Relaxed point defects in Sn2WO5 (P21/c)

Each is one defect in a periodic cell, named by the atoms that it adds and removes. Nearby atoms may have rearranged, and its site needn't be the most stable one. Unless it was free, the lattice is the bulk crystal's, which may come from another functional.

One interstitial S atom (O80SSn32W16, charge +1, atomic moments summing to 0.9 μB), loosely relaxed in r2SCAN+rVV10:
129
Lattice="4.3439 0 -9.6803 0 13.6506 0 11.5424 0 9.6133" pbc="T T T"
Sn 4.328 2.223 -8.478
O 6.372 10.239 -7.547
Sn 6.581 12.411 -7.39
O 4.445 3.477 -6.875
Sn 4.585 5.646 -6.764
O 5.951 7.766 -6.797
O 3.954 1.078 -6.384
O 8.425 12.132 -6.273
W 6.125 9.265 -5.881
O 6.383 5.287 -5.612
O 4.328 9.831 -5.648
O 7.969 9.353 -5.456
Sn 8.218 2.01 -5.291
W 4.128 2.403 -5.207
O 2.345 2.965 -4.964
O 6.375 11.253 -4.95
O 5.991 2.502 -4.781
O 9.999 10.687 -4.683
W 8.241 11.387 -4.493
Sn 4.111 11.665 -4.472
O 4.369 4.346 -4.318
O 5.976 8.47 -4.104
O 8.007 3.846 -4.042
W 6.254 4.477 -3.873
Sn 2.114 4.805 -3.785
Sn 10.11 4.769 -3.813
O 8.47 12.866 -3.613
O 4.012 1.472 -3.537
O 6.455 5.955 -2.934
Sn 7.735 8.203 -2.908
O 7.886 10.418 -2.828
Sn 4.394 8.28 -2.679
O 12.194 10.339 -2.722
O 4.208 10.42 -2.716
Sn 12.339 8.191 -2.632
Sn 5.681 1.386 -2.195
O 5.877 3.515 -2.193
Sn 2.309 1.334 -2.119
Sn 10.329 1.303 -1.98
O 10.242 3.542 -2.047
O 2.259 3.616 -2.017
O 11.642 12.775 -1.909
O 3.652 12.862 -1.914
O 14.136 8.319 -1.496
O 6.145 8.432 -1.498
O 1.643 6.042 -1.228
O 9.698 5.984 -1.218
Sn 7.986 11.634 -1.085
W 11.888 11.268 -1.035
W 3.889 11.361 -1.021
O 4.033 1.666 -0.854
O 2.071 10.752 -0.861
O 12.135 1.565 -0.824
O 10.119 10.693 -0.81
O 13.802 11.185 -0.679
O 5.743 11.256 -0.615
Sn 6.04 4.793 -0.457
Sn 13.946 4.754 -0.48
W 9.892 4.476 -0.39
W 1.898 4.556 -0.369
O 8.122 3.848 -0.175
O 4.145 9.343 -0.183
O 12.157 9.256 -0.191
O 0.134 3.877 -0.148
S 0.318 13.599 -0.026
O 11.754 4.299 0.122
O 3.747 4.408 0.128
O 7.778 9.79 0.108
O 15.759 9.777 0.085
W 13.995 9.099 0.304
W 6.003 9.165 0.321
Sn 9.845 8.844 0.381
Sn 1.953 8.891 0.421
O 10.148 2.39 0.566
O 2.097 2.513 0.638
O 5.774 2.925 0.707
O 13.831 2.86 0.767
O 11.825 11.979 0.77
O 3.743 12.07 0.764
Sn 7.903 2.005 1.016
W 11.993 2.283 0.96
W 3.99 2.38 0.959
O 6.193 7.657 1.15
O 14.239 7.614 1.167
O 9.758 5.214 1.428
O 1.769 5.339 1.434
O 4.203 0.864 1.829
O 12.225 0.784 1.854
Sn 5.567 12.329 1.895
O 13.651 10.045 1.962
O 5.671 10.102 1.985
Sn 13.578 12.292 1.971
O 10.026 10.122 2.114
Sn 10.217 12.255 2.179
Sn 11.522 5.372 2.589
Sn 3.573 5.463 2.555
O 11.719 3.235 2.654
O 3.749 3.314 2.655
O 8.025 3.221 2.767
Sn 8.175 5.449 2.842
O 9.449 7.687 2.869
O 11.959 12.146 3.434
O 7.442 0.778 3.561
Sn 13.809 8.841 3.727
Sn 5.802 8.876 3.753
W 9.664 9.169 3.799
O 9.943 5.178 4.03
O 7.912 9.8 3.983
O 11.543 9.291 4.25
Sn 11.82 1.981 4.415
W 7.677 2.264 4.428
O 5.923 2.943 4.644
O 9.941 11.175 4.652
O 9.541 2.392 4.91
O 13.573 10.669 4.926
W 11.796 11.246 5.13
Sn 7.684 11.635 5.219
O 7.949 4.305 5.375
O 9.532 8.369 5.548
O 11.584 3.816 5.592
W 9.795 4.397 5.804
O 7.508 1.51 6.224
O 11.948 12.588 6.28
O 9.979 5.893 6.723
Sn 11.326 8.009 6.704
O 11.429 10.195 6.799
Sn 9.318 1.288 7.347
O 9.513 3.435 7.481
Sn 11.548 11.415 8.422

One interstitial S atom (O80SSn32W16, charge +3, atomic moments summing to 0.8 μB), loosely relaxed in r2SCAN+rVV10:
129
Lattice="4.3439 0 -9.6803 0 13.6506 0 11.5424 0 9.6133" pbc="T T T"
Sn 4.338 2.225 -8.448
O 6.386 10.23 -7.567
Sn 6.62 12.335 -7.433
O 4.419 3.544 -6.906
Sn 4.559 5.695 -6.774
O 5.982 7.772 -6.833
O 4.034 1.176 -6.573
O 8.395 12.144 -6.3
W 6.132 9.249 -5.88
O 4.329 9.821 -5.666
O 6.372 5.273 -5.637
O 7.968 9.354 -5.452
Sn 8.239 1.986 -5.306
W 4.125 2.441 -5.243
O 2.339 2.94 -4.997
O 6.365 11.259 -4.997
O 5.974 2.465 -4.788
O 9.985 10.724 -4.707
W 8.23 11.389 -4.487
Sn 4.12 11.666 -4.506
O 4.359 4.296 -4.386
O 8.003 3.827 -4.059
O 5.968 8.456 -4.12
W 6.266 4.457 -3.904
Sn 2.071 4.775 -3.761
Sn 10.122 4.766 -3.801
O 3.961 1.436 -3.598
O 8.454 12.879 -3.628
O 6.455 5.927 -2.951
Sn 7.722 8.195 -2.898
O 7.862 10.432 -2.844
Sn 4.369 8.29 -2.694
O 4.199 10.438 -2.736
O 12.208 10.369 -2.686
Sn 12.358 8.215 -2.58
Sn 5.66 1.362 -2.231
O 5.845 3.493 -2.233
Sn 2.338 1.293 -2.137
Sn 10.314 1.302 -2
O 2.208 3.492 -2.032
O 10.256 3.541 -2.032
O 3.648 12.889 -1.951
O 11.61 12.802 -1.892
O 6.116 8.44 -1.513
O 14.174 8.355 -1.451
O 1.617 5.936 -1.3
O 9.727 5.985 -1.198
W 3.894 11.382 -1.055
Sn 7.987 11.643 -1.082
W 11.893 11.309 -1.01
O 3.988 1.646 -0.872
O 2.043 10.832 -0.882
O 12.105 1.548 -0.807
O 10.131 10.726 -0.788
O 13.861 11.321 -0.71
O 5.734 11.282 -0.643
Sn 13.939 4.712 -0.468
Sn 6.046 4.76 -0.492
W 1.869 4.489 -0.376
W 9.907 4.475 -0.376
O 0.113 3.76 -0.186
O 8.13 3.853 -0.174
O 12.207 9.337 -0.162
O 4.119 9.382 -0.207
S 0.728 13.63 -0.035
O 3.705 4.337 0.091
O 11.783 4.257 0.14
O 7.766 9.785 0.098
O 15.776 9.903 0.125
W 5.985 9.171 0.307
W 14.035 9.163 0.326
Sn 1.944 8.921 0.384
Sn 9.857 8.879 0.419
O 10.139 2.379 0.601
O 2.046 2.458 0.708
O 5.756 2.878 0.676
O 3.756 12.078 0.747
O 13.875 2.72 0.763
O 11.84 11.991 0.803
Sn 7.916 1.991 1.017
W 11.973 2.249 0.975
W 3.988 2.354 0.961
O 6.153 7.661 1.13
O 14.302 7.696 1.21
O 9.787 5.205 1.44
O 1.722 5.32 1.385
O 4.196 0.836 1.822
O 12.156 0.759 1.891
Sn 5.58 12.333 1.898
O 5.658 10.111 1.968
O 13.665 10.115 1.987
Sn 13.57 12.329 2.006
O 10.046 10.143 2.163
Sn 10.222 12.279 2.228
Sn 3.545 5.456 2.513
O 3.757 3.301 2.636
Sn 11.545 5.363 2.61
O 11.746 3.223 2.668
O 8.026 3.212 2.771
Sn 8.187 5.45 2.836
O 9.442 7.713 2.895
O 11.979 12.189 3.515
O 7.446 0.767 3.564
Sn 5.794 8.886 3.738
Sn 13.822 8.856 3.717
W 9.64 9.186 3.838
O 9.949 5.183 4.043
O 7.904 9.818 4.008
O 11.543 9.342 4.324
Sn 11.787 1.988 4.433
W 7.679 2.256 4.423
O 5.923 2.918 4.659
O 9.941 11.201 4.684
O 9.545 2.388 4.921
O 13.574 10.687 4.951
W 11.79 11.213 5.165
Sn 7.677 11.663 5.255
O 7.94 4.305 5.363
O 11.575 3.821 5.609
O 9.532 8.379 5.576
W 9.775 4.405 5.811
O 7.525 1.503 6.234
O 11.89 12.489 6.47
Sn 11.34 7.983 6.719
O 9.938 5.887 6.754
O 11.447 10.138 6.839
Sn 9.296 1.296 7.378
O 9.483 3.43 7.483
Sn 11.545 11.448 8.387

One interstitial S atom (O80SSn32W16, charge +4), loosely relaxed in HSE06:
129
Lattice="4.3439 0 -9.6803 0 13.6506 0 11.5424 0 9.6133" pbc="T T T"
Sn 4.57 2.096 -8.686
O 6.204 9.917 -7.527
Sn 6.34 12.084 -7.496
O 4.57 3.466 -7.012
Sn 5.05 5.452 -6.77
O 5.395 7.514 -6.562
O 8.105 12.074 -6.349
O 4.041 1.057 -6.243
W 5.86 9.109 -5.8
O 6.8 5.292 -5.743
O 4.127 9.768 -5.604
Sn 8.386 2.025 -5.411
O 7.724 9.224 -5.446
W 4.25 2.478 -5.293
O 6.139 11.105 -5.058
O 2.522 3.132 -5.027
O 6.083 2.613 -4.849
O 4.606 4.741 -4.743
O 9.743 10.71 -4.739
W 7.997 11.351 -4.531
Sn 3.932 11.627 -4.459
O 8.18 3.842 -4.054
W 6.49 4.54 -3.966
O 5.82 8.423 -4.032
Sn 10.291 4.806 -3.828
Sn 2.235 4.931 -3.825
O 8.176 12.878 -3.756
O 4.103 1.661 -3.545
O 6.735 6.008 -3.057
Sn 7.639 8.25 -2.879
O 7.627 10.478 -2.862
O 4.049 10.371 -2.702
O 12.004 10.369 -2.658
Sn 4.246 8.24 -2.574
Sn 12.12 8.217 -2.602
O 5.892 3.671 -2.369
Sn 5.858 1.512 -2.341
Sn 2.518 1.388 -2.089
O 2.414 3.69 -2.087
Sn 10.448 1.393 -2.011
O 10.44 3.682 -2.018
O 3.537 12.808 -1.881
O 11.422 12.789 -1.858
O 6.039 8.368 -1.462
O 13.901 8.211 -1.376
O 1.96 6.121 -1.267
O 9.903 6.124 -1.165
Sn 7.721 11.672 -1.089
W 3.754 11.294 -1.023
W 11.588 11.271 -0.998
O 4.275 1.687 -0.929
O 12.223 1.569 -0.797
O 1.983 10.648 -0.81
O 9.863 10.722 -0.795
Sn 14.104 4.497 -0.627
O 13.543 11.05 -0.558
O 5.589 11.179 -0.598
W 2.119 4.612 -0.457
Sn 6.193 4.902 -0.543
W 10.113 4.612 -0.38
O 0.296 4.043 -0.206
O 8.355 4.023 -0.157
O 4.023 9.236 -0.188
O 11.895 9.257 -0.216
O 3.966 4.494 0.034
O 12.09 4.467 0.014
O 15.532 9.724 0.05
O 7.607 9.821 0.129
W 13.757 9.287 0.236
Sn 1.846 8.769 0.336
W 5.884 9.112 0.344
O 2.359 2.614 0.49
Sn 9.606 8.833 0.452
O 10.362 2.609 0.565
O 5.99 3.005 0.598
O 13.956 2.911 0.705
S 15.056 6.355 0.819
O 3.6 11.99 0.763
O 11.61 11.995 0.779
W 4.221 2.421 0.861
Sn 8.11 2.129 0.999
W 12.167 2.346 0.95
O 14.046 7.501 1.22
O 6.166 7.616 1.155
O 2.042 5.384 1.389
O 10.046 5.293 1.479
O 4.375 0.92 1.733
O 12.356 0.847 1.847
Sn 5.37 12.253 1.943
O 13.446 9.834 1.981
O 5.485 10.015 1.992
Sn 13.323 12.34 1.998
O 9.802 10.094 2.19
Sn 9.975 12.209 2.234
Sn 3.954 5.478 2.402
O 11.915 3.303 2.637
O 4.015 3.359 2.551
Sn 11.731 5.427 2.712
O 8.262 3.223 2.843
Sn 8.373 5.511 2.831
O 9.332 7.674 2.977
O 11.759 12.115 3.385
O 7.637 0.785 3.598
Sn 5.591 8.843 3.78
Sn 13.584 8.787 3.849
W 9.518 9.167 3.888
O 7.754 9.743 4.112
O 10.089 5.303 4.205
O 11.376 9.267 4.292
Sn 12.035 2.052 4.396
W 7.831 2.264 4.451
O 6.093 2.904 4.657
O 9.79 11.18 4.687
O 13.391 10.682 4.902
O 9.731 2.459 5.021
W 11.642 11.304 5.172
Sn 7.513 11.611 5.239
O 8.095 4.277 5.436
O 11.743 3.891 5.595
O 9.402 8.376 5.663
W 9.928 4.315 5.817
O 11.884 12.77 6.059
O 7.692 1.483 6.241
Sn 11.16 8.164 6.833
O 11.313 10.346 6.834
O 9.963 5.556 7.174
Sn 9.413 1.111 7.424
O 9.743 3.19 7.516
Sn 11.527 11.595 8.546

One interstitial S atom (O80SSn32W16, charge +2), loosely relaxed in HSE06:
129
Lattice="4.3439 0 -9.6803 0 13.6506 0 11.5424 0 9.6133" pbc="T T T"
Sn 4.331 2.191 -8.479
O 6.361 10.249 -7.518
Sn 6.593 12.411 -7.369
O 4.406 3.512 -6.941
Sn 4.571 5.651 -6.794
O 5.966 7.782 -6.784
O 4.051 1.173 -6.583
O 8.438 12.123 -6.261
W 6.126 9.266 -5.871
O 6.375 5.261 -5.656
O 4.33 9.833 -5.633
O 7.962 9.352 -5.443
Sn 8.244 2.003 -5.346
W 4.152 2.419 -5.254
O 2.37 2.911 -4.978
O 6.004 2.491 -4.853
O 6.383 11.252 -4.942
O 9.989 10.679 -4.671
W 8.239 11.384 -4.486
Sn 4.136 11.662 -4.455
O 4.373 4.275 -4.412
O 8.013 3.841 -4.083
O 5.96 8.489 -4.099
W 6.275 4.446 -3.934
Sn 2.095 4.761 -3.791
Sn 10.137 4.759 -3.809
O 4.038 1.41 -3.652
O 8.453 12.861 -3.619
O 6.425 5.911 -2.988
Sn 7.703 8.218 -2.896
O 7.894 10.42 -2.825
Sn 4.363 8.296 -2.696
O 4.163 10.427 -2.697
O 12.187 10.361 -2.666
Sn 12.367 8.219 -2.575
O 5.869 3.475 -2.272
Sn 2.3 1.309 -2.204
Sn 5.654 1.356 -2.216
Sn 10.326 1.317 -2.002
O 2.229 3.569 -2.032
O 10.244 3.553 -2.029
O 11.605 12.785 -1.868
O 3.713 12.869 -1.906
O 6.098 8.441 -1.505
O 14.168 8.354 -1.448
O 1.606 5.985 -1.24
O 9.754 5.988 -1.178
Sn 7.965 11.619 -1.076
W 11.886 11.298 -0.997
W 3.879 11.377 -1.009
O 3.978 1.674 -0.903
O 2.024 10.854 -0.859
O 12.113 1.573 -0.827
O 10.132 10.722 -0.76
O 13.839 11.303 -0.706
O 5.724 11.25 -0.619
Sn 6.033 4.742 -0.523
Sn 13.957 4.693 -0.487
W 1.864 4.51 -0.387
W 9.917 4.477 -0.375
O 0.129 3.766 -0.185
O 8.146 3.87 -0.164
O 12.203 9.328 -0.155
O 4.107 9.366 -0.179
S 0.537 13.639 -0.046
O 3.699 4.344 0.092
O 11.786 4.266 0.122
O 7.748 9.758 0.103
O 15.749 9.904 0.111
W 5.968 9.157 0.31
W 14.024 9.155 0.324
Sn 9.844 8.885 0.436
Sn 1.931 8.959 0.421
O 10.154 2.392 0.59
O 5.751 2.88 0.644
O 2.039 2.457 0.694
O 13.879 2.72 0.736
O 11.845 11.976 0.814
O 3.747 12.05 0.776
W 3.977 2.353 0.914
Sn 7.913 2.008 1.01
W 11.986 2.264 0.954
O 6.125 7.645 1.113
O 14.269 7.683 1.184
O 9.803 5.2 1.439
O 1.733 5.318 1.387
O 4.208 0.853 1.776
O 12.143 0.776 1.853
Sn 5.572 12.298 1.898
O 5.668 10.082 1.975
O 13.673 10.101 1.982
Sn 13.57 12.315 2.02
O 10.037 10.146 2.183
Sn 10.226 12.273 2.218
Sn 3.548 5.435 2.494
O 11.784 3.235 2.633
O 3.775 3.298 2.601
Sn 11.553 5.365 2.604
O 8.019 3.207 2.772
Sn 8.206 5.431 2.838
O 9.48 7.72 2.93
O 11.954 12.2 3.523
O 7.472 0.771 3.578
Sn 13.831 8.887 3.735
Sn 5.774 8.873 3.756
W 9.645 9.197 3.855
O 9.963 5.155 4.027
O 7.91 9.806 4.016
Sn 11.8 1.982 4.4
W 7.689 2.258 4.427
O 11.537 9.361 4.352
O 5.941 2.923 4.657
O 9.935 11.2 4.693
O 9.542 2.387 4.915
O 13.551 10.718 4.946
W 11.775 11.237 5.168
Sn 7.65 11.638 5.267
O 7.96 4.3 5.357
O 11.584 3.81 5.585
O 9.538 8.401 5.592
W 9.796 4.392 5.795
O 7.523 1.505 6.227
O 11.851 12.504 6.454
O 9.958 5.876 6.711
Sn 11.341 8.029 6.735
O 11.448 10.183 6.865
Sn 9.305 1.292 7.363
O 9.511 3.426 7.459
Sn 11.526 11.489 8.415

One interstitial S atom (O80SSn32W16, charge +1, atomic moments summing to 0.9 μB), loosely relaxed in HSE06:
129
Lattice="4.3439 0 -9.6803 0 13.6506 0 11.5424 0 9.6133" pbc="T T T"
Sn 4.357 2.279 -8.577
O 6.309 10.238 -7.504
Sn 6.528 12.408 -7.391
O 4.445 3.39 -6.863
Sn 4.604 5.589 -6.761
O 5.894 7.775 -6.726
O 8.403 12.135 -6.262
O 3.97 0.949 -6.225
W 6.077 9.283 -5.845
O 6.381 5.253 -5.621
O 4.295 9.851 -5.6
O 7.924 9.363 -5.435
Sn 8.223 2.02 -5.303
W 4.156 2.336 -5.195
O 2.384 2.932 -4.944
O 6.353 11.265 -4.929
O 6.008 2.481 -4.785
O 9.959 10.684 -4.678
W 8.208 11.399 -4.497
Sn 4.072 11.676 -4.414
O 4.398 4.332 -4.281
O 8.024 3.856 -4.079
O 5.949 8.503 -4.066
W 6.263 4.458 -3.869
Sn 2.173 4.798 -3.827
Sn 10.133 4.759 -3.841
O 8.426 12.874 -3.623
O 4.044 1.485 -3.478
O 6.446 5.936 -2.951
Sn 7.715 8.241 -2.905
O 7.873 10.437 -2.821
Sn 12.328 8.165 -2.668
Sn 4.38 8.262 -2.652
O 12.144 10.307 -2.703
O 4.149 10.393 -2.68
Sn 5.716 1.375 -2.169
O 5.96 3.49 -2.194
Sn 2.35 1.361 -2.079
O 10.242 3.565 -2.056
Sn 10.36 1.344 -2
O 2.28 3.675 -2.022
O 3.591 12.812 -1.855
O 11.693 12.757 -1.892
O 14.094 8.301 -1.5
O 6.133 8.429 -1.477
O 9.714 6.001 -1.222
O 1.754 6.119 -1.185
Sn 7.926 11.646 -1.087
W 11.883 11.247 -1.04
W 3.837 11.312 -0.989
O 12.148 1.617 -0.858
O 4.079 1.681 -0.85
O 2.047 10.636 -0.831
O 10.114 10.737 -0.781
O 13.798 11.124 -0.669
O 5.689 11.229 -0.607
Sn 6.077 4.784 -0.466
Sn 13.952 4.794 -0.538
W 9.912 4.501 -0.401
W 1.953 4.606 -0.386
O 8.155 3.865 -0.167
O 0.173 3.958 -0.162
O 12.117 9.239 -0.173
O 4.137 9.3 -0.146
S 0.428 13.365 -0.032
O 11.765 4.338 0.086
O 3.777 4.421 0.126
O 15.72 9.643 0.092
O 7.744 9.81 0.111
W 13.925 9.024 0.32
W 5.989 9.151 0.335
Sn 9.801 8.877 0.394
Sn 1.97 8.826 0.492
O 10.181 2.426 0.553
O 2.127 2.526 0.569
O 5.794 2.927 0.713
O 13.842 2.917 0.694
O 3.697 12.012 0.793
O 11.847 11.959 0.767
W 12.026 2.326 0.925
Sn 7.946 2.015 1.004
W 4.017 2.395 0.954
O 14.082 7.522 1.145
O 6.2 7.651 1.152
O 9.782 5.235 1.408
O 1.794 5.329 1.443
O 12.261 0.825 1.789
O 4.196 0.88 1.806
Sn 5.523 12.303 1.894
O 13.658 9.999 1.958
O 5.655 10.083 1.994
Sn 13.576 12.261 1.969
O 9.974 10.163 2.122
Sn 10.21 12.281 2.092
O 3.759 3.322 2.634
O 11.781 3.265 2.612
Sn 11.542 5.399 2.571
Sn 3.575 5.464 2.58
O 8.054 3.211 2.763
Sn 8.201 5.426 2.831
O 9.476 7.726 2.886
O 11.908 12.167 3.39
O 7.494 0.777 3.567
Sn 5.755 8.882 3.776
Sn 13.771 8.876 3.78
W 9.649 9.209 3.801
O 9.967 5.158 3.99
O 7.892 9.799 3.997
O 11.51 9.338 4.258
Sn 11.867 1.993 4.371
W 7.713 2.263 4.421
O 5.964 2.926 4.648
O 9.904 11.2 4.673
O 9.562 2.384 4.907
O 13.524 10.731 4.905
W 11.752 11.335 5.103
Sn 7.648 11.622 5.23
O 7.987 4.305 5.339
O 11.606 3.814 5.55
O 9.521 8.412 5.555
W 9.833 4.394 5.766
O 11.91 12.712 6.143
O 7.549 1.508 6.217
O 10.021 5.899 6.65
Sn 11.302 8.077 6.696
O 11.419 10.292 6.814
Sn 9.344 1.318 7.344
O 9.544 3.459 7.439
Sn 11.529 11.293 8.534

One interstitial S atom (O80SSn32W16), loosely relaxed in HSE06:
129
Lattice="4.3439 0 -9.6803 0 13.6506 0 11.5424 0 9.6133" pbc="T T T"
Sn 4.376 2.195 -8.52
O 6.298 10.212 -7.526
Sn 6.487 12.382 -7.431
O 4.469 3.392 -6.756
Sn 4.623 5.583 -6.736
O 5.881 7.763 -6.72
O 8.351 12.142 -6.293
O 3.947 0.905 -6.061
W 6.069 9.275 -5.85
O 6.387 5.266 -5.577
O 4.289 9.836 -5.611
O 7.919 9.366 -5.455
Sn 8.217 2.037 -5.264
W 4.149 2.364 -5.156
O 6.332 11.259 -4.951
O 2.381 2.97 -4.911
O 6.002 2.498 -4.685
O 9.948 10.714 -4.721
W 8.191 11.4 -4.521
Sn 4.057 11.663 -4.432
O 4.403 4.397 -4.185
O 5.955 8.495 -4.072
O 8.027 3.869 -4.041
W 6.263 4.488 -3.816
Sn 2.186 4.821 -3.784
Sn 10.127 4.77 -3.833
O 8.412 12.875 -3.648
O 4.032 1.563 -3.386
O 6.491 5.976 -2.917
Sn 7.719 8.229 -2.909
O 7.863 10.442 -2.848
Sn 12.304 8.155 -2.717
O 12.127 10.291 -2.748
O 4.148 10.373 -2.697
Sn 4.394 8.248 -2.645
Sn 5.753 1.421 -2.188
O 5.975 3.539 -2.132
O 10.246 3.572 -2.056
Sn 2.39 1.404 -1.993
Sn 10.372 1.36 -1.973
O 2.305 3.7 -1.987
O 11.726 12.741 -1.915
O 3.566 12.788 -1.875
O 14.059 8.265 -1.543
O 6.149 8.438 -1.483
O 9.696 6.005 -1.231
O 1.774 6.133 -1.143
W 11.888 11.225 -1.067
Sn 7.936 11.655 -1.115
W 3.83 11.294 -1.009
O 12.169 1.628 -0.854
O 4.16 1.667 -0.795
O 2.061 10.57 -0.845
O 10.108 10.721 -0.822
O 13.771 11.012 -0.701
O 5.68 11.237 -0.62
Sn 13.991 4.817 -0.517
W 9.906 4.508 -0.397
Sn 6.084 4.827 -0.403
W 1.97 4.615 -0.337
O 8.154 3.868 -0.159
O 12.078 9.184 -0.203
O 4.149 9.281 -0.165
S 0.19 13.25 -0.156
O 0.205 4.014 -0.098
O 15.717 9.527 0.038
O 11.745 4.382 0.103
O 7.743 9.838 0.095
O 3.819 4.469 0.181
W 13.892 8.983 0.291
W 5.997 9.173 0.33
Sn 9.789 8.859 0.352
O 10.187 2.445 0.525
Sn 1.979 8.778 0.493
O 2.213 2.569 0.552
O 13.787 3.02 0.729
O 11.852 11.958 0.726
O 5.827 2.983 0.774
O 3.672 12.017 0.767
W 12.046 2.353 0.928
Sn 7.958 2.031 1.013
W 4.051 2.417 0.983
O 14.038 7.474 1.113
O 6.226 7.677 1.156
O 9.759 5.249 1.414
O 1.828 5.345 1.496
O 12.318 0.844 1.781
O 4.223 0.897 1.844
O 13.668 9.967 1.916
Sn 5.483 12.344 1.881
Sn 13.59 12.295 1.928
O 5.643 10.104 1.977
O 9.965 10.144 2.079
Sn 10.217 12.26 2.071
O 11.732 3.261 2.629
Sn 11.525 5.389 2.569
Sn 3.601 5.458 2.626
O 3.762 3.331 2.682
O 8.059 3.218 2.775
Sn 8.191 5.433 2.838
O 9.442 7.714 2.852
O 11.91 12.137 3.342
O 7.493 0.785 3.575
Sn 13.751 8.854 3.741
Sn 5.759 8.897 3.75
W 9.649 9.196 3.762
O 9.954 5.168 3.999
O 7.888 9.8 3.97
O 11.508 9.303 4.18
Sn 11.869 2.006 4.381
W 7.709 2.269 4.434
O 5.96 2.941 4.647
O 9.91 11.184 4.634
O 9.566 2.396 4.908
O 13.524 10.7 4.878
W 11.762 11.325 5.068
Sn 7.662 11.619 5.202
O 7.985 4.301 5.365
O 9.517 8.393 5.514
O 11.605 3.823 5.554
W 9.832 4.393 5.776
O 11.949 12.736 6.041
O 7.545 1.518 6.222
O 10.031 5.911 6.642
Sn 11.269 8.017 6.677
O 11.422 10.268 6.747
Sn 9.365 1.314 7.342
O 9.573 3.469 7.454
Sn 11.545 11.179 8.502

One interstitial S atom (O80SSn32W16, charge -1, atomic moments summing to 0.9 μB), loosely relaxed in HSE06:
129
Lattice="4.3439 0 -9.6803 0 13.6506 0 11.5424 0 9.6133" pbc="T T T"
Sn 4.377 2.192 -8.442
O 6.149 5.342 -8.157
O 6.322 10.241 -7.543
Sn 6.531 12.415 -7.439
O 5.924 7.78 -6.754
O 4.443 3.472 -6.692
Sn 4.615 5.645 -6.708
O 8.391 12.149 -6.298
O 3.956 0.985 -6.087
W 6.098 9.291 -5.877
O 4.317 9.832 -5.642
O 6.372 5.303 -5.536
O 7.941 9.38 -5.468
Sn 8.193 2.054 -5.239
W 4.137 2.419 -5.126
O 6.356 11.27 -4.969
O 2.361 2.993 -4.868
O 5.992 2.535 -4.652
O 9.969 10.703 -4.724
W 8.218 11.401 -4.534
Sn 4.046 11.65 -4.475
O 4.39 4.427 -4.112
O 5.974 8.499 -4.096
O 8.019 3.888 -4.015
W 6.252 4.512 -3.78
Sn 10.112 4.757 -3.803
Sn 2.158 4.835 -3.739
O 8.44 12.872 -3.653
O 4.027 1.576 -3.365
O 6.493 5.992 -2.874
Sn 7.73 8.243 -2.918
O 7.873 10.444 -2.86
O 12.167 10.307 -2.776
Sn 12.325 8.18 -2.725
Sn 4.405 8.28 -2.673
O 4.178 10.406 -2.714
Sn 5.737 1.43 -2.165
O 5.976 3.551 -2.097
Sn 10.367 1.304 -1.958
Sn 2.378 1.38 -1.981
O 10.233 3.534 -2.039
O 2.285 3.69 -1.956
O 11.706 12.747 -1.938
O 3.621 12.826 -1.892
O 6.153 8.454 -1.504
O 9.695 5.966 -1.218
O 1.763 6.124 -1.122
W 11.883 11.232 -1.077
Sn 7.977 11.646 -1.118
W 3.866 11.327 -1.018
O 10.1 10.682 -0.869
O 12.16 1.588 -0.834
O 4.143 1.674 -0.768
O 2.109 10.676 -0.831
O 13.733 11.081 -0.679
O 5.722 11.249 -0.61
Sn 13.984 4.775 -0.502
W 9.9 4.469 -0.385
Sn 6.082 4.825 -0.366
W 1.951 4.609 -0.309
O 12.108 9.195 -0.263
O 4.164 9.313 -0.185
O 8.145 3.842 -0.139
O 0.19 3.999 -0.085
O 15.723 9.649 0.005
S 0.121 13.512 0.017
O 11.739 4.344 0.116
O 7.76 9.818 0.066
O 3.804 4.468 0.206
W 13.957 9.044 0.24
Sn 9.823 8.838 0.295
W 6.005 9.188 0.312
Sn 1.927 8.872 0.433
O 10.175 2.412 0.544
O 2.195 2.571 0.588
O 13.787 2.965 0.74
O 11.786 11.97 0.705
O 5.815 2.985 0.808
O 3.725 12.064 0.762
W 12.034 2.326 0.945
Sn 7.935 2.009 1.038
W 4.035 2.425 1.009
O 14.142 7.532 1.058
O 6.212 7.689 1.141
O 9.755 5.206 1.431
O 12.281 0.827 1.819
O 4.21 0.91 1.875
O 13.644 9.971 1.887
Sn 5.53 12.349 1.875
Sn 13.533 12.274 1.937
O 5.673 10.118 1.968
O 9.932 10.1 2.029
Sn 10.184 12.221 2.099
O 11.733 3.247 2.645
Sn 11.509 5.372 2.593
O 3.738 3.343 2.71
Sn 3.581 5.47 2.651
O 8.045 3.202 2.79
Sn 8.184 5.419 2.847
O 9.407 7.656 2.803
O 11.885 12.085 3.312
O 7.465 0.777 3.582
Sn 13.758 8.815 3.67
Sn 5.793 8.892 3.732
W 9.656 9.135 3.712
O 7.888 9.758 3.946
O 9.939 5.152 4.022
O 11.518 9.217 4.036
Sn 11.866 1.998 4.406
W 7.69 2.253 4.453
O 9.915 11.104 4.586
O 5.941 2.934 4.66
O 13.548 10.648 4.807
O 9.552 2.374 4.912
W 11.768 11.21 5.067
Sn 7.707 11.588 5.166
O 7.966 4.271 5.383
O 9.536 8.342 5.467
O 11.589 3.815 5.577
W 9.809 4.361 5.8
O 11.935 12.621 6.08
O 7.527 1.498 6.231
Sn 11.289 7.982 6.646
O 11.462 10.153 6.637
O 9.98 5.87 6.681
Sn 9.354 1.255 7.366
O 9.568 3.419 7.47
O 9.753 8.299 8.092
Sn 11.54 11.417 8.364
